Relaxed structures: P-3m1 PtSe2(0001) on Im-3m W(111)

4 cells of PtSe2(0001) on 3 of W(111), with [2-1-10] along [1-21]; the film is strained by +3.7% and +3.7% in the plane and −5.4% along its normal. The learned potential PET-MAD placed the film on the substrate, for up to three pairs of terminations. DFT then relaxed up to 6 Å on each side of the interface, with the rest of the substrate held and the rest of the film rigid, and the same atoms of each slab alone.

The interface (12 Pt, 24 Se and 39 W atoms), relaxed in r2SCAN+rVV10:
75
Lattice="0 7.7376 0 -6.7009 -3.8688 0 0 0 38.4" pbc="T T F"
W -4.463 -0.004 6.762
W -6.696 3.865 6.762
W -2.229 3.865 6.762
W -6.694 1.286 7.492
W -2.227 1.286 7.492
W -4.461 5.154 7.492
W -6.697 -1.295 8.28
W -4.463 2.573 8.28
W -2.229 6.442 8.28
W -4.463 -0.002 9.25
W -6.697 3.867 9.25
W -2.23 3.867 9.25
W -6.698 1.288 10.165
W -2.231 1.288 10.165
W -4.464 5.157 10.165
W -6.699 -1.29 11.075
W -4.465 2.579 11.075
W -2.232 6.447 11.075
W -4.467 0 11.998
W 0 0 11.998
W -2.234 3.869 11.998
W -2.237 1.29 12.93
W -4.464 5.159 12.928
W -0.002 5.152 12.93
W -6.698 -1.289 13.816
W -4.463 2.568 13.799
W -2.24 6.443 13.813
W -6.698 3.864 14.703
W -4.474 -0.005 14.774
W -2.235 3.858 14.753
W -4.482 5.14 15.649
W -6.698 1.295 15.659
W -2.232 1.281 15.666
W -2.234 -1.27 16.516
W -4.465 2.546 16.531
W -6.689 -1.314 16.553
W -6.665 3.825 17.283
W -2.261 3.927 17.328
W -4.481 -0.057 17.455
Se -0.277 3.704 18.901
Se -3.289 5.828 18.878
Se -4.077 2.415 19.048
Se -0.58 0.339 19.606
Pt -5.042 0.467 20.412
Pt -1.61 2.306 20.576
Pt -5.017 4.235 20.596
Pt -1.647 6.193 20.733
Se -5.92 -1.486 21.727
Se -2.997 0.534 21.739
Se -2.756 4.222 21.696
Se -6.239 2.263 21.957
Se -3.861 -1.587 24.152
Se -0.511 0.348 24.152
Se -3.861 2.282 24.152
Se -0.511 4.217 24.152
Pt -4.979 0.349 25.381
Pt -1.629 2.283 25.381
Pt -4.979 4.218 25.381
Pt -1.629 6.152 25.381
Se -6.095 -1.586 26.608
Se -2.745 0.349 26.608
Se -6.095 2.283 26.608
Se -2.745 4.217 26.608
Se -3.857 -1.592 29.23
Se -0.506 0.342 29.23
Se -3.857 2.276 29.23
Se -0.506 4.211 29.23
Pt -4.973 0.342 30.448
Pt -1.623 2.277 30.448
Pt -4.973 4.211 30.448
Pt -1.623 6.145 30.448
Se -6.09 -1.593 31.677
Se -2.74 0.342 31.677
Se -6.09 2.276 31.677
Se -2.74 4.21 31.677

The strained slab of P-3m1 PtSe2(0001) alone (12 Pt and 24 Se atoms), relaxed in r2SCAN+rVV10:
36
Lattice="0 7.7376 0 -6.7009 -3.8688 0 0 0 25.6" pbc="T T F"
Se -3.883 -1.613 6.54
Se -0.532 0.322 6.54
Se -3.883 2.256 6.54
Se -0.532 4.19 6.54
Pt -5 0.322 7.779
Pt -1.649 2.256 7.779
Pt -5 4.19 7.779
Pt -1.649 6.125 7.779
Se -6.116 -1.612 8.999
Se -2.766 0.322 8.999
Se -6.116 2.256 8.999
Se -2.766 4.191 8.999
Se -3.883 -1.61 11.572
Se -0.533 0.324 11.572
Se -3.883 2.258 11.572
Se -0.533 4.193 11.572
Pt -5.001 0.325 12.802
Pt -1.651 2.259 12.802
Pt -5.001 4.194 12.802
Pt -1.651 6.128 12.802
Se -6.117 -1.61 14.028
Se -2.766 0.325 14.028
Se -6.117 2.259 14.028
Se -2.766 4.194 14.028
Se -3.878 -1.616 16.651
Se -0.528 0.318 16.651
Se -3.878 2.252 16.651
Se -0.528 4.187 16.651
Pt -4.995 0.318 17.868
Pt -1.644 2.253 17.868
Pt -4.995 4.187 17.868
Pt -1.644 6.122 17.868
Se -6.112 -1.617 19.097
Se -2.761 0.318 19.097
Se -6.112 2.252 19.097
Se -2.761 4.187 19.097
